Relaxed surfaces of Mg2CuAlTe4 (I-4)

Miller indices refer to the conventional cell with roughly a = 6.3 Å, c = 12.3 Å. A slab's termination, or an adsorbate's site, needn't be the most stable one. Unless it was free, the lattice is the bulk crystal's, which may come from another functional.

A (102) slab (5 Al, 5 Cu, 10 Mg and 20 Te atoms), relaxed in r2SCAN with the first 8 atoms held:
40
Lattice="6.2743 0 0 0 17.6305 0 0 0 23.351" pbc="T T F"
Te 4.697 15.461 11.567
Te 4.86 2.169 11.704
Cu 0 4.349 11.693
Mg 0 8.757 11.693
Te 4.552 10.972 11.716
Mg 0 13.165 11.693
Al 0 17.572 11.693
Te 4.714 6.426 11.784
Te 4.393 15.409 6.928
Te 4.65 2.31 7.133
Te 4.795 6.578 7.096
Te 4.493 10.857 7.279
Mg 5.744 13.246 7.837
Mg 5.79 17.486 7.835
Al 5.846 4.43 7.945
Cu 5.753 8.766 7.944
Cu 3.395 15.348 9.295
Mg 3.232 6.682 9.392
Te 1.543 8.862 9.401
Al 3.1 10.994 9.447
Mg 3.114 2.106 9.498
Te 1.729 13.256 9.493
Te 1.53 4.423 9.591
Te 1.616 17.393 9.588
Te 1.628 4.348 13.742
Al 3.107 6.509 13.902
Te 1.754 8.788 13.901
Te 1.397 17.554 13.909
Cu 3.324 10.922 14.023
Te 1.595 12.964 13.979
Mg 3.129 15.375 13.952
Mg 3.256 2.022 14.062
Mg 5.814 8.785 15.515
Al 5.778 13.147 15.486
Cu 5.686 17.512 15.508
Mg 5.828 4.175 15.556
Te 4.43 6.507 16.164
Te 4.555 11.06 16.307
Te 4.685 15.306 16.261
Te 4.6 1.957 16.426

A (101) slab (3 Al, 3 Cu, 6 Mg and 12 Te atoms), relaxed in r2SCAN with the first 11 atoms held:
24
Lattice="6.2743 0 0 -3.1372 6.9414 0 0 0 30.4078" pbc="T T F"
Te -1.56 4.686 11.481
Cu 0 2.688 12.054
Te 4.86 0.624 12.757
Al 3.137 5.45 13.453
Te 1.56 3.408 14.004
Mg 3.137 1.27 14.852
Te -1.723 6.14 15.571
Mg 0 4.032 16.252
Te 4.714 1.85 17.078
Cu 3.137 6.794 17.651
Te 1.723 4.73 18.354
Te -1.291 3.577 7.141
Te 1.539 6.33 8.296
Al -0.432 1.666 8.459
Mg 3.191 4.22 9.089
Te 1.562 2.092 10.071
Mg 0.043 6.795 10.575
Al 3.122 2.62 18.981
Te 1.632 0.514 19.619
Mg 0.15 5.364 20.575
Te 4.645 3.234 21.078
Mg 5.899 0.775 21.476
Cu 2.932 4.537 22.215
Te 1.279 6.081 23.023

A (103) slab (3 Al, 3 Cu, 6 Mg and 12 Te atoms), relaxed in r2SCAN with the first 10 atoms held:
24
Lattice="6.2743 0 0 -3.1372 11.2658 0 0 0 24.2505" pbc="T T F"
Te 1.723 7.287 10.193
Cu 3.137 9.427 10.609
Te 4.714 0.181 11.104
Mg 0 2.484 11.471
Te 4.552 4.652 11.927
Mg 0 6.807 12.333
Te -1.577 9.083 12.659
Al 0 11.129 13.195
Te 1.723 2.045 13.642
Cu 3.137 4.186 14.057
Te 4.342 5.534 7.432
Cu -0.191 4.083 8.232
Te -2.055 9.848 8.187
Mg -0.558 7.648 8.599
Mg 2.658 0.338 9.331
Te 1.68 2.949 9.26
Al 3.164 5.111 9.73
Te 1.551 6.215 14.536
Mg 3.12 8.581 15.041
Mg -0.443 1.735 15.301
Te 1.284 10.686 15.422
Al -0.576 6.084 16.054
Te 4.483 3.852 16.294
Te -1.534 8.072 17.183
